Relaxed structures: In0.5Ga0.5As/In0.5Al0.5As on In0.5Ga0.5As(001)

Each layer is strained to the substrate's lattice, and an alloy is one quasirandom cell.

A superlattice of the two layers (Al12As48Ga12In24), relaxed in r2SCAN:
96
Lattice="8.3 0 0 0 8.3 0 0 0 35.2009" pbc="T T T"
Ga 4.18 4.181 0.677
Ga 8.263 4.19 0.651
Ga 4.19 8.259 0.682
In 8.268 8.265 0.696
As 2.067 4.176 1.969
As 6.225 4.231 2.084
As 2.191 8.286 2.085
As 6.114 8.206 2.202
In 2.12 2.121 3.593
In 6.191 2.108 3.634
In 2.109 6.189 3.626
Ga 6.183 6.178 3.597
As 8.183 6.223 5.012
As 0.016 2.068 5.131
As 4.262 6.117 5.135
As 4.145 2.185 5.252
In 8.267 4.185 6.646
Ga 4.192 4.189 6.659
In 4.187 8.266 6.655
In 8.258 8.257 6.652
As 2.182 4.256 8.066
As 6.125 4.152 8.179
As 2.072 8.189 8.179
As 6.223 0.006 8.293
In 2.109 2.107 9.582
Ga 6.187 2.113 9.602
Ga 2.115 6.186 9.575
Ga 6.195 6.195 9.588
As 0.006 6.118 10.893
As 8.195 2.186 10.999
As 4.154 6.225 11.002
As 4.253 2.067 11.108
Ga 4.178 4.179 12.406
Ga 8.263 4.188 12.408
Ga 4.19 8.261 12.438
In 8.27 8.268 12.403
As 2.08 4.144 13.713
As 2.17 0.011 13.82
As 6.208 4.257 13.822
As 6.14 8.188 13.931
In 6.192 2.106 15.336
In 2.106 6.193 15.332
In 2.116 2.113 15.367
Ga 6.183 6.186 15.354
As 8.203 6.127 16.761
As 8.286 2.168 16.882
As 4.237 6.211 16.875
As 4.174 2.081 16.995
Al 4.181 4.18 18.283
Al 8.262 4.184 18.258
Al 4.185 8.265 18.278
In 8.259 8.261 18.294
As 2.067 4.179 19.561
As 6.226 4.247 19.681
As 2.187 8.283 19.68
As 6.104 8.206 19.801
In 2.114 2.119 21.19
In 6.19 2.114 21.224
In 2.111 6.191 21.231
Al 6.192 6.19 21.203
As 8.187 6.224 22.618
As 0.011 2.073 22.73
As 4.27 6.109 22.734
As 4.143 2.183 22.845
In 4.185 8.264 24.249
Al 4.182 4.181 24.253
In 8.262 4.185 24.254
In 8.26 8.262 24.252
As 2.181 4.266 25.668
As 6.11 4.152 25.782
As 2.073 8.194 25.781
As 6.222 0.003 25.895
In 2.111 2.112 27.184
Al 6.191 2.108 27.19
Al 2.108 6.195 27.177
Al 6.193 6.196 27.184
As 0.001 6.107 28.483
As 8.192 2.188 28.595
As 4.15 6.229 28.598
As 4.264 2.071 28.709
Al 4.177 4.181 30.001
Al 8.267 4.183 30.01
Al 4.181 8.268 30.028
In 8.264 8.265 29.996
As 2.082 4.144 31.298
As 2.166 0.012 31.413
As 6.21 4.27 31.408
As 6.128 8.189 31.524
In 6.196 2.113 32.924
In 2.108 6.191 32.927
In 2.114 2.116 32.962
Al 6.194 6.191 32.95
As 8.208 6.138 34.356
As 8.284 2.167 34.475
As 4.244 6.209 34.461
As 4.178 2.08 34.578
